Relaxed structures from a DFT study of Cl on Si's site in Si (Fd-3m)

They can include metastable forms and reference structures, such as a clean host or a free molecule. Learned potentials proposed many of the starting structures, and made any amorphous part.

A periodic cell (ClSi255, charge +1), relaxed in HSE06:
256
Lattice="-10.8781 10.8781 10.8781 10.8781 -10.8781 10.8781 10.8781 10.8781 -10.8781" pbc="T T T"
Si 8.146 8.154 -5.443
Si 5.435 10.877 -5.437
Si 9.513 4.075 -4.074
Si 14.952 4.077 -4.077
Si 6.794 6.794 -4.074
Si 4.077 9.518 -4.076
Si 6.796 12.233 -4.077
Si 12.198 6.749 -4.014
Si 9.468 9.479 -4.014
Si 10.877 2.717 -2.717
Si 16.317 2.719 -2.718
Si 8.156 5.437 -2.715
Si 13.606 5.413 -2.685
Si 5.436 8.158 -2.717
Si 10.872 8.153 -2.672
Si 2.718 10.878 -2.718
Si 8.132 10.887 -2.685
Si 5.438 13.598 -2.718
Si 9.517 1.358 -1.359
Si 14.957 1.36 -1.358
Si 6.795 4.076 -1.357
Si 4.077 6.798 -1.359
Si 1.359 9.518 -1.359
Si 4.079 12.238 -1.358
Si 12.231 4.063 -1.339
Si 9.505 6.786 -1.335
Si 6.782 9.512 -1.339
Si 10.878 0 0
Si 2.719 2.743 -0.033
Si 8.157 2.717 0.001
Si 13.6 2.71 0.011
Si 0.002 5.438 -0.003
Si 5.436 5.438 0.001
Si 10.878 5.432 0.015
Si 2.718 8.159 0
Si 8.151 8.159 0.015
Si 0 10.878 0
Si 5.429 10.881 0.011
Si 2.716 13.599 -0.003
Si 1.341 1.393 1.307
Si 1.377 17.643 1.307
Si 14.957 -1.359 1.358
Si 6.795 1.356 1.358
Si 12.236 1.354 1.365
Si 17.679 1.359 1.357
Si 4.075 4.077 1.358
Si 9.515 4.073 1.367
Si 14.959 4.075 1.366
Si 1.359 6.799 1.358
Si 6.792 6.796 1.367
Si 12.237 6.795 1.371
Si -1.355 9.52 1.365
Si 4.073 9.517 1.365
Si 9.514 9.518 1.371
Si 1.36 12.238 1.358
Si 6.794 12.24 1.366
Si -1.357 14.96 1.358
Si 4.078 14.96 1.357
Si 2.911 0.192 2.493
Si -0.193 18.844 2.493
Si 5.444 -2.704 2.716
Si 10.877 -2.717 2.719
Si 8.161 0.003 2.716
Si 13.598 -0.003 2.719
Si 19.031 -0.015 2.716
Si 0.015 2.725 2.716
Si 5.455 2.736 2.718
Si 10.878 2.716 2.723
Si 16.321 2.713 2.721
Si -2.714 5.434 2.721
Si 2.722 5.442 2.716
Si 8.165 5.446 2.721
Si 13.6 5.434 2.725
Si 0.002 8.158 2.719
Si 5.435 8.159 2.723
Si 10.879 8.16 2.725
Si -2.717 10.878 2.723
Si 2.716 10.879 2.719
Si 8.153 10.882 2.725
Si -0.004 13.595 2.716
Si 5.432 13.602 2.721
Si 2.704 16.312 2.716
Si 4.055 -4.056 4.055
Si 9.517 -4.077 4.078
Si 14.957 -4.078 4.082
Si 6.807 -1.358 4.08
Si 12.237 -1.36 4.076
Si 17.668 -1.362 4.08
Si -1.337 1.336 4.055
Si 4.102 1.383 4.086
Si 9.518 1.358 4.082
Si 14.957 1.357 4.078
Si -4.064 4.063 4.077
Si 1.361 4.088 4.08
Si 6.81 4.091 4.08
Si 12.238 4.076 4.081
Si -1.358 6.798 4.078
Si 4.077 6.799 4.082
Si 9.521 6.802 4.082
Si -4.077 9.518 4.081
Si 1.359 9.518 4.076
Si 6.795 9.519 4.081
Si -1.359 12.238 4.082
Si 4.076 12.238 4.078
Si 1.357 14.948 4.08
Si -1.384 17.654 4.086
Cl 1.359 -1.36 4.586
Si 5.418 -5.418 5.449
Si 10.876 -5.435 5.438
Si 8.161 -2.718 5.442
Si 13.597 -2.714 5.436
Si 5.45 0.004 5.435
Si 10.877 -0.005 5.436
Si -2.699 2.699 5.449
Si 2.723 2.731 5.435
Si 8.159 2.721 5.437
Si 13.598 2.715 5.438
Si -5.427 5.427 5.438
Si 0.001 5.442 5.442
Si 5.44 5.44 5.437
Si 10.878 5.437 5.438
Si -2.716 8.157 5.438
Si 2.713 8.158 5.436
Si 8.156 8.159 5.438
Si -5.438 10.878 5.438
Si 0.005 10.878 5.436
Si 5.434 10.879 5.438
Si -2.722 13.596 5.437
Si 2.718 13.594 5.442
Si -0.005 16.305 5.435
Si 2.833 -2.834 5.66
Si -0.115 0.114 5.659
Si 9.514 -6.794 6.794
Si 14.956 -6.797 6.797
Si 6.8 -4.074 6.801
Si 12.236 -4.07 6.791
Si 9.519 -1.359 6.802
Si 6.802 1.365 6.804
Si 12.239 1.351 6.791
Si -1.355 4.081 6.801
Si 4.084 4.083 6.804
Si 9.518 4.078 6.797
Si 14.96 4.074 6.794
Si -4.075 6.795 6.794
Si 1.36 6.8 6.802
Si 6.797 6.799 6.797
Si 12.239 6.796 6.794
Si -1.351 9.517 6.791
Si 4.07 9.52 6.791
Si 9.515 9.52 6.794
Si -4.079 12.237 6.797
Si 1.359 12.236 6.802
Si 6.793 12.241 6.794
Si 4.128 -1.321 6.864
Si 1.398 1.409 6.864
Si 13.598 -5.426 8.144
Si 10.876 2.706 8.144
Si 13.598 5.433 8.149
Si -5.434 8.157 8.149
Si 5.425 8.157 8.144
Si 10.875 8.157 8.148
Si -2.707 10.879 8.144
Si 8.152 10.879 8.149
Si 8.158 -5.44 8.16
Si 5.464 -2.729 8.193
Si 10.878 -2.72 8.16
Si 2.725 0.006 8.206
Si 8.16 0 8.161
Si -0.01 2.745 8.193
Si 5.441 2.722 8.163
Si -2.721 5.439 8.16
Si 2.719 5.441 8.161
Si 8.158 5.439 8.155
Si -0.001 8.159 8.16
Si 2.719 10.877 8.16
Si -5.439 13.598 8.155
Si 6.798 -6.799 9.519
Si 12.235 -6.779 9.493
Si 4.081 -4.081 9.535
Si 9.518 -4.079 9.52
Si 1.359 -1.36 9.549
Si 6.814 -1.354 9.539
Si -1.362 1.362 9.535
Si 4.091 1.373 9.543
Si 9.519 1.36 9.519
Si -4.08 4.079 9.519
Si 1.365 4.095 9.539
Si 6.802 4.083 9.521
Si 12.239 4.06 9.494
Si -6.795 6.794 9.503
Si -1.36 6.799 9.52
Si 4.079 6.8 9.519
Si 9.518 6.8 9.51
Si -4.06 9.516 9.494
Si 1.359 9.518 9.519
Si 6.779 9.52 9.494
Si -6.8 12.237 9.51
Si 10.877 5.415 10.846
Si 8.134 8.158 10.846
Si -5.416 10.879 10.846
Si 8.161 -8.162 10.875
Si 5.443 -5.444 10.887
Si 2.723 -2.724 10.896
Si 8.167 -2.723 10.889
Si -0.005 0.004 10.896
Si 5.445 0 10.893
Si -2.725 2.724 10.887
Si 2.719 2.726 10.893
Si 8.16 2.72 10.879
Si -5.443 5.442 10.875
Si -0.004 5.448 10.889
Si 5.439 5.441 10.879
Si -8.157 8.156 10.85
Si -2.722 8.161 10.875
Si 2.719 8.159 10.878
Si 5.44 10.875 10.875
Si 9.519 -6.802 12.235
Si 6.802 -4.082 12.244
Si 4.083 -1.36 12.249
Si 1.359 1.364 12.249
Si 6.804 1.363 12.245
Si -1.363 4.083 12.244
Si 4.081 4.085 12.245
Si -4.083 6.8 12.235
Si 1.361 6.804 12.243
Si 6.801 6.802 12.236
Si -6.766 9.5 12.185
Si -1.361 9.518 12.236
Si 9.484 9.537 12.185
Si 5.443 -2.723 13.603
Si 2.717 -0.002 13.603
Si -0.004 2.724 13.603
Si 5.431 2.712 13.599
Si -2.725 5.446 13.599
Si 2.718 5.442 13.601
Si 8.142 5.423 13.596
Si 5.435 8.156 13.594
Si 4.086 -4.087 14.959
Si 1.359 -1.36 14.961
Si -1.368 1.367 14.959
Si 4.075 1.356 14.96
Si -4.096 4.095 14.955
Si 1.359 4.083 14.959
Si 6.786 4.067 14.958
Si 2.723 -2.724 16.315
Si -0.005 0.004 16.315
Si -2.733 2.732 16.316
Si 2.718 2.722 16.316
Si 5.437 5.437 16.315
Si 4.081 -1.362 17.672
Si 1.357 1.362 17.672
Si 2.721 0.002 19.026
Si -0.002 2.725 19.027
Si 1.359 -1.36 20.378
Si -1.365 1.365 20.381
Si -0.003 0.002 21.729

A periodic cell (ClSi255, net moment 1 μB), relaxed in HSE06:
256
Lattice="-10.8781 10.8781 10.8781 10.8781 -10.8781 10.8781 10.8781 10.8781 -10.8781" pbc="T T T"
Si 9.521 9.52 -9.516
Si 10.886 8.166 -8.157
Si 8.162 10.879 -8.156
Si 9.531 6.811 -6.796
Si 6.802 9.52 -6.797
Si 10.88 5.441 -5.437
Si 8.161 8.16 -5.437
Si 4.075 4.102 -4.057
Si 9.519 4.079 -4.079
Si 6.799 6.798 -4.079
Si 12.239 6.801 -4.077
Si 4.082 9.52 -4.078
Si 9.518 9.521 -4.077
Si 6.791 12.24 -4.087
Si 4.081 14.959 -4.075
Si 10.88 2.721 -2.717
Si 8.16 5.44 -2.719
Si 13.599 5.425 -2.734
Si 2.723 5.461 -2.698
Si 5.44 8.16 -2.718
Si 10.879 8.161 -2.717
Si 2.723 10.881 -2.718
Si 8.146 10.881 -2.732
Si 5.442 13.6 -2.718
Si 2.721 16.304 -2.701
Si 4.084 1.362 -1.356
Si 14.958 1.36 -1.357
Si 1.366 4.083 -1.355
Si 6.799 4.079 -1.36
Si 12.24 4.081 -1.358
Si 9.519 6.801 -1.357
Si 14.974 6.771 -1.387
Si 1.365 9.522 -1.358
Si 6.8 9.52 -1.361
Si 4.082 12.24 -1.358
Si 9.507 12.233 -1.374
Si 9.531 1.363 -1.348
Si 4.082 6.813 -1.345
Si 1.362 14.95 -1.347
Si 0.003 0.001 0.002
Si 5.443 0.001 0.002
Si 10.886 0.001 0.007
Si 16.311 0.002 0.011
Si 2.723 2.72 0.002
Si 8.161 2.722 0.001
Si 13.599 2.72 0.001
Si 0.008 5.438 0.004
Si 5.441 5.44 0.001
Si 10.879 5.442 0.003
Si 16.327 5.427 -0.004
Si 13.595 8.113 -0.045
Si 2.722 8.169 0.01
Si 8.157 8.16 0.002
Si 0.006 10.882 0.001
Si 5.441 10.879 0.001
Si 10.855 10.871 -0.017
Si 2.723 13.594 0.008
Si 0.003 16.319 0.001
Si 4.078 -1.354 1.361
Si 9.521 -1.358 1.362
Si 14.956 -1.359 1.366
Si 1.366 1.358 1.361
Si 6.801 1.362 1.361
Si 12.242 1.362 1.365
Si 17.679 1.36 1.364
Si -1.342 4.066 1.361
Si 4.082 4.08 1.362
Si 9.518 4.081 1.362
Si 14.963 4.076 1.359
Si 1.365 6.801 1.363
Si 6.799 6.797 1.362
Si 12.244 6.796 1.365
Si -1.35 9.517 1.358
Si 4.083 9.525 1.366
Si 9.512 9.522 1.364
Si 1.363 12.238 1.365
Si 6.799 12.241 1.359
Si -1.356 14.962 1.362
Si 4.082 14.959 1.362
Si 1.362 17.679 1.361
Si 5.433 -2.709 2.722
Si 10.881 -2.717 2.72
Si 16.321 -2.718 2.721
Si 2.722 0.002 2.722
Si 8.162 0.002 2.72
Si 13.6 0.002 2.722
Si 0.011 2.713 2.724
Si 5.436 2.716 2.721
Si 10.879 2.722 2.72
Si 16.321 2.719 2.723
Si -2.692 5.417 2.725
Si 2.723 5.44 2.722
Si 8.146 5.426 2.723
Si 13.602 5.432 2.719
Si 10.855 8.141 2.712
Si 0.006 8.159 2.723
Si 5.441 8.159 2.721
Si -2.706 10.877 2.719
Si 2.723 10.881 2.723
Si 8.153 10.88 2.722
Si 0.003 13.601 2.721
Si 5.441 13.599 2.72
Si -2.702 16.335 2.722
Si 2.721 16.319 2.721
Si 4.08 -4.077 4.08
Si 9.518 -4.073 4.079
Si 14.962 -4.076 4.081
Si 1.364 -1.355 4.081
Si 6.801 -1.356 4.08
Si 12.244 -1.359 4.078
Si -1.357 1.36 4.082
Si 4.079 1.36 4.081
Si 9.521 1.362 4.08
Si 14.957 1.362 4.079
Si -4.076 4.08 4.083
Si 1.364 4.081 4.082
Si 6.791 4.072 4.082
Si 12.239 4.079 4.083
Si -1.354 6.799 4.083
Si 4.082 6.8 4.081
Si 9.507 6.785 4.075
Si 14.958 6.795 4.075
Si -4.069 9.518 4.073
Si 1.363 9.523 4.08
Si 6.799 9.517 4.083
Si -1.354 12.241 4.083
Si 4.083 12.238 4.08
Si 9.505 12.241 4.083
Si -4.06 14.975 4.076
Si 1.362 14.96 4.081
Si 12.05 9.362 4.271
Si 10.877 -5.429 5.444
Si 2.721 -2.719 5.44
Si 8.163 -2.715 5.437
Si 13.602 -2.717 5.44
Si 0.001 0.001 5.442
Si 5.443 0.003 5.439
Si 10.889 0.004 5.432
Si 16.314 0.001 5.435
Si -2.717 2.72 5.442
Si 2.723 2.722 5.442
Si 8.161 2.723 5.44
Si 13.601 2.722 5.442
Si -5.437 5.441 5.442
Si 0.004 5.44 5.443
Si 5.442 5.441 5.441
Si 10.883 5.444 5.439
Si -2.716 8.16 5.443
Si 2.723 8.166 5.435
Si 8.166 8.163 5.44
Si 0.003 10.879 5.442
Si 5.441 10.879 5.441
Si -2.72 13.597 5.439
Si 2.721 13.594 5.436
Si -5.439 16.314 5.439
Si 13.607 8.136 5.467
Si -5.411 10.863 5.47
Si 10.837 10.901 5.481
Si 9.522 -6.799 6.799
Si 6.807 -4.083 6.791
Si 12.244 -4.074 6.802
Si 4.085 -1.36 6.796
Si 9.536 -1.358 6.786
Si 1.361 1.363 6.799
Si 6.802 1.363 6.799
Si 12.242 1.362 6.8
Si -1.355 4.079 6.803
Si 4.081 4.084 6.801
Si 9.523 4.083 6.799
Si -4.077 6.801 6.802
Si 1.362 6.811 6.791
Si 6.804 6.803 6.799
Si 12.246 6.783 6.817
Si -6.799 9.518 6.808
Si -1.356 9.521 6.804
Si 4.082 9.521 6.801
Si 9.497 9.526 6.827
Si -4.06 12.234 6.816
Si 1.362 12.24 6.801
Si 6.798 12.237 6.804
Si 4.082 14.95 6.791
Si 5.449 -2.724 8.147
Si 8.186 0.005 8.137
Si 2.721 5.457 8.146
Si 10.877 -8.154 8.169
Si 8.163 -5.44 8.158
Si 10.886 -2.715 8.158
Si 2.724 0 8.152
Si 0.005 2.719 8.164
Si 5.441 2.722 8.161
Si 10.882 2.723 8.16
Si -2.716 5.44 8.162
Si 8.162 5.442 8.159
Si -5.436 8.159 8.164
Si 0.003 8.16 8.161
Si 5.442 8.162 8.16
Si 10.882 8.162 8.157
Si -8.157 10.88 8.167
Si -2.702 10.88 8.176
Si 2.721 10.879 8.16
Si 8.139 10.88 8.183
Si -5.44 13.597 8.156
Si 5.439 13.595 8.158
Si 9.518 -9.519 9.524
Si 6.807 -6.807 9.514
Si 9.533 -4.084 9.514
Si 1.366 -1.354 9.516
Si 6.846 -1.374 9.478
Si 4.08 1.355 9.515
Si 9.524 1.363 9.519
Si -4.075 4.079 9.523
Si 1.368 4.097 9.503
Si 6.801 4.082 9.521
Si -6.796 6.797 9.522
Si -1.356 6.799 9.522
Si 4.082 6.803 9.517
Si 9.523 6.802 9.518
Si -9.517 9.517 9.522
Si -4.074 9.52 9.522
Si 1.362 9.52 9.52
Si 6.787 9.52 9.535
Si 5.505 0.001 10.815
Si 8.163 -8.161 10.883
Si 8.179 -2.726 10.872
Si -2.712 2.72 10.882
Si 2.728 2.747 10.856
Si 8.163 2.723 10.879
Si -5.436 5.441 10.881
Si 0.004 5.437 10.882
Si 5.443 5.445 10.879
Si -8.155 8.159 10.88
Si -2.717 8.16 10.881
Si 2.723 8.161 10.879
Si 8.161 8.161 10.88
Si 4.278 -1.54 12.058
Si 1.172 1.551 12.082
Si 6.846 -4.121 12.224
Si 6.809 1.353 12.238
Si -1.382 4.107 12.246
Si 4.079 4.088 12.238
Si -4.091 6.815 12.24
Si 1.361 6.802 12.237
Si 6.805 6.802 12.24
Cl 3.142 -0.262 13.338
Si 5.505 -2.784 13.598
Si -0.041 2.761 13.621
Si 5.467 2.75 13.582
Si 2.722 5.447 13.6
Si -2.739 5.464 13.599
Si -4.08 4.084 14.957
Si 1.355 4.096 14.959
Si 4.269 1.576 15.174
Si -2.725 2.724 16.322
Si -5.439 5.439 16.315
Si 2.69 2.761 16.359
Si 1.355 1.362 17.694

A periodic cell (ClSi255, charge +2, net moment 1 μB), relaxed in DD-r2SCAN (8.5% exact exchange):
256
Lattice="-10.8755 10.8755 10.8755 10.8755 -10.8755 10.8755 10.8755 10.8755 -10.8755" pbc="T T T"
Si 10.872 10.876 -10.867
Si 9.513 9.514 -9.512
Si 8.154 10.874 -8.156
Si 12.231 9.513 -6.801
Si 9.514 12.234 -6.8
Si 6.797 14.949 -6.798
Si 16.31 5.438 -5.439
Si 8.152 8.154 -5.442
Si 13.591 8.154 -5.445
Si 10.872 10.873 -5.445
Si 8.156 13.591 -5.439
Si 5.445 16.304 -5.429
Si 4.088 4.097 -4.055
Si 9.517 4.08 -4.077
Si 6.798 6.798 -4.077
Si 12.234 6.794 -4.087
Si 4.078 9.518 -4.076
Si 9.512 9.515 -4.087
Si 6.789 12.237 -4.085
Si 4.076 14.949 -4.076
Si 5.438 2.719 -2.707
Si 16.31 2.718 -2.718
Si 2.712 5.448 -2.705
Si 8.154 5.436 -2.72
Si 13.586 5.424 -2.734
Si 10.867 8.149 -2.733
Si 5.435 8.156 -2.719
Si 2.718 10.876 -2.718
Si 8.143 10.868 -2.734
Si 5.436 13.591 -2.718
Si 2.724 16.303 -2.706
Si 9.52 1.362 -1.353
Si 6.8 4.082 -1.353
Si 12.235 4.075 -1.361
Si 17.673 4.074 -1.361
Si 4.081 6.802 -1.353
Si 9.515 6.797 -1.361
Si 14.966 6.776 -1.386
Si 1.361 9.516 -1.36
Si 6.793 9.517 -1.361
Si 4.076 12.235 -1.36
Si 9.494 12.248 -1.386
Si 1.356 14.949 -1.353
Si 6.792 14.955 -1.361
Si 4.081 1.363 -1.345
Si 20.387 1.358 -1.349
Si 1.36 4.082 -1.349
Si 4.076 17.669 -1.349
Si 1.355 20.388 -1.345
Si 5.44 0 0.009
Si 10.877 -0.001 0.002
Si 16.31 0.001 0.002
Si 2.718 2.722 0.009
Si 8.157 2.719 0.003
Si 13.592 2.715 -0.002
Si 19.028 2.719 0.006
Si -0.001 5.441 0.006
Si 5.437 5.439 0.003
Si 10.87 5.433 -0.005
Si 16.311 5.431 0
Si 13.559 8.122 -0.042
Si 2.717 8.159 0.002
Si 8.152 8.152 -0.005
Si 10.841 10.841 -0.042
Si 0.003 10.877 -0.002
Si 5.433 10.874 -0.002
Si 2.719 13.592 0.002
Si 8.149 13.593 0
Si -0.001 16.312 0.003
Si 5.437 16.31 0.006
Si 2.718 19.029 0.009
Si 4.077 -1.358 1.363
Si 9.517 -1.357 1.361
Si 14.952 -1.358 1.36
Si 1.36 1.358 1.363
Si 6.799 1.362 1.363
Si 12.235 1.358 1.36
Si 17.671 1.357 1.361
Si -1.354 4.072 1.358
Si 4.08 4.081 1.363
Si 9.518 4.078 1.362
Si 14.956 4.068 1.356
Si 1.361 6.798 1.361
Si 6.796 6.8 1.362
Si 12.242 6.777 1.362
Si -1.35 9.513 1.357
Si 4.077 9.517 1.36
Si 9.495 9.524 1.362
Si 1.36 12.234 1.36
Si 6.787 12.238 1.357
Si -1.36 14.952 1.362
Si 4.075 14.953 1.361
Si 1.356 17.67 1.363
Si 5.435 -2.716 2.721
Si 10.875 -2.714 2.721
Si 16.312 -2.716 2.718
Si 2.718 0 2.72
Si 8.158 0.001 2.719
Si 13.594 0 2.718
Si 0.002 2.716 2.721
Si 5.443 2.725 2.719
Si 10.875 2.716 2.718
Si 16.313 2.714 2.721
Si -2.706 5.424 2.726
Si 2.719 5.44 2.719
Si 8.165 5.447 2.715
Si 13.596 5.419 2.72
Si 0.004 8.156 2.721
Si 5.434 8.157 2.718
Si 10.881 8.163 2.688
Si -2.701 10.874 2.72
Si 2.718 10.876 2.718
Si 8.137 10.878 2.72
Si 0.002 13.594 2.718
Si 5.433 13.595 2.721
Si 2.717 16.312 2.719
Si -0.006 19.027 2.719
Si 9.515 -4.073 4.077
Si 14.955 -4.069 4.082
Si 6.798 -1.359 4.075
Si 12.237 -1.358 4.078
Si 17.671 -1.359 4.078
Si 4.081 1.362 4.075
Si 9.517 1.359 4.078
Si 14.951 1.358 4.078
Si 1.359 4.08 4.075
Si 6.804 4.086 4.079
Si 12.233 4.07 4.082
Si -1.355 6.796 4.077
Si 4.077 6.799 4.078
Si 9.524 6.806 4.091
Si 14.953 6.773 4.078
Si -4.055 9.516 4.078
Si 1.36 9.518 4.078
Si 6.788 9.514 4.082
Si -1.351 12.237 4.082
Si 4.076 12.233 4.078
Si 9.491 12.235 4.079
Si -4.088 14.945 4.091
Si 1.359 14.952 4.078
Si 6.792 14.955 4.078
Si -1.368 17.665 4.079
Si 4.077 17.671 4.075
Si 12.113 9.395 4.262
Si 10.867 -5.429 5.447
Si 16.309 -5.433 5.439
Si 8.156 -2.716 5.437
Si 13.593 -2.715 5.441
Si 5.44 0.003 5.431
Si 10.879 0.002 5.435
Si 16.309 -0.002 5.435
Si 2.721 2.722 5.431
Si 8.16 2.722 5.434
Si 13.595 2.715 5.441
Si 0.002 5.438 5.437
Si 5.44 5.442 5.434
Si 10.879 5.433 5.439
Si -2.71 8.149 5.446
Si 2.72 8.16 5.435
Si 8.152 8.161 5.439
Si 0.004 10.875 5.441
Si 5.433 10.876 5.441
Si -2.715 13.591 5.439
Si 2.716 13.591 5.435
Si 8.147 13.602 5.447
Si -0.004 16.309 5.434
Si -5.402 10.837 5.484
Si 9.513 -6.795 6.801
Si 6.799 -4.081 6.791
Si 12.236 -4.074 6.8
Si 4.081 -1.362 6.782
Si 9.523 -1.362 6.79
Si 1.356 1.362 6.782
Si 6.8 1.36 6.788
Si 12.234 1.358 6.799
Si -1.363 4.081 6.791
Si 4.078 4.082 6.788
Si 9.514 4.077 6.799
Si -4.077 6.795 6.801
Si 1.356 6.804 6.79
Si 6.795 6.796 6.799
Si 12.224 6.779 6.82
Si -6.795 9.513 6.837
Si -1.356 9.518 6.8
Si 4.076 9.516 6.799
Si 9.497 9.506 6.82
Si -4.06 12.246 6.82
Si 1.36 12.235 6.799
Si 6.792 12.233 6.8
Si 4.08 14.947 6.79
Si 5.437 -2.719 8.144
Si 2.718 0 8.131
Si 8.169 0.007 8.141
Si 0 2.719 8.144
Si 5.445 2.727 8.143
Si 2.726 5.451 8.141
Si 10.864 -8.146 8.176
Si 8.153 -5.435 8.16
Si 10.876 -2.716 8.158
Si 10.877 2.72 8.156
Si -2.717 5.435 8.16
Si 8.158 5.439 8.156
Si -5.428 8.146 8.176
Si 0.002 8.157 8.158
Si 5.438 8.159 8.156
Si 10.875 8.156 8.169
Si -8.157 10.876 8.184
Si -2.709 10.87 8.17
Si 2.718 10.876 8.157
Si 8.146 10.881 8.17
Si -0.002 13.593 8.156
Si 9.52 -4.08 9.514
Si 1.36 -1.359 9.481
Si 6.818 -1.373 9.489
Si 4.077 1.358 9.482
Si 9.519 1.359 9.515
Si 1.345 4.1 9.489
Si 6.797 4.078 9.514
Si -1.361 6.802 9.514
Si 4.077 6.8 9.515
Si 9.512 6.794 9.522
Si -4.075 9.517 9.526
Si 1.359 9.518 9.516
Si 6.792 9.513 9.523
Si 4.077 12.233 9.516
Si 5.471 0.034 10.833
Si 2.753 2.753 10.833
Si 8.163 -2.718 10.875
Si 8.161 2.723 10.87
Si 0.001 5.445 10.875
Si 5.442 5.442 10.87
Si -2.716 8.157 10.881
Si 2.72 8.161 10.874
Si 8.155 8.156 10.878
Si 4.32 -1.601 11.988
Si 1.117 1.601 11.988
Si 6.82 -4.102 12.223
Si 6.817 1.352 12.237
Si -1.384 4.102 12.222
Si 4.07 4.099 12.237
Si -4.085 6.804 12.233
Si 1.356 6.807 12.232
Si 6.794 6.798 12.237
Si 5.475 -2.757 13.626
Si 5.431 2.713 13.564
Si -0.039 2.757 13.627
Si 8.147 5.429 13.591
Si -2.733 5.452 13.602
Si 2.716 5.456 13.596
Cl 2.717 0.002 13.926
Si 1.359 4.103 14.954
Si 4.199 1.481 15.138
Si 2.756 -2.756 16.36
Si -0.038 0.038 16.36
Si 2.68 2.756 16.36
Si 1.356 1.362 17.712
